Relaxed surfaces of Mn3Sn2Pd5 (R-3m)

Miller indices refer to the conventional cell with roughly a = 4.5 Å, c = 27.6 Å. A slab's termination, or an adsorbate's site, needn't be the most stable one. Unless it was free, the lattice is the bulk crystal's, which may come from another functional.

A (0001) slab (12 Mn, 20 Pd and 8 Sn atoms, net moment 1.1 μB), relaxed in r2SCAN:
40
Lattice="4.4923 0 0 0 7.7808 0 0 0 32.6688" pbc="T T F"
Mn 0 2.61 7.428
Pd 2.246 1.393 8.266
Pd 0 5.171 8.338
Sn 0 0.01 8.856
Sn 2.246 3.951 8.917
Pd 2.246 6.548 9.834
Pd 0 2.604 10.06
Mn 2.246 1.304 10.91
Mn 0 5.218 10.931
Pd 0 0.017 11.66
Pd 2.246 3.895 11.707
Mn 2.246 6.494 12.539
Mn 0 2.602 12.668
Pd 2.246 1.295 13.578
Pd 0 5.197 13.591
Sn 0 0.011 14.435
Sn 2.246 3.887 14.477
Pd 2.246 6.488 15.38
Pd 0 2.599 15.47
Mn 2.246 1.297 16.334
Mn 0 5.187 16.334
Pd 0 7.775 17.199
Pd 2.246 3.886 17.289
Sn 0 2.582 18.234
Sn 2.246 6.488 18.192
Pd 2.246 1.298 19.091
Pd 0 5.177 19.078
Mn 0 7.773 20.001
Mn 2.246 3.88 20.13
Pd 0 2.576 21.009
Pd 2.246 6.479 20.962
Mn 0 5.156 21.738
Mn 2.246 1.29 21.759
Pd 0 7.77 22.609
Pd 2.246 3.826 22.835
Sn 0 2.584 23.813
Sn 2.246 6.423 23.752
Pd 0 5.204 24.331
Pd 2.246 1.201 24.403
Mn 0 7.764 25.24
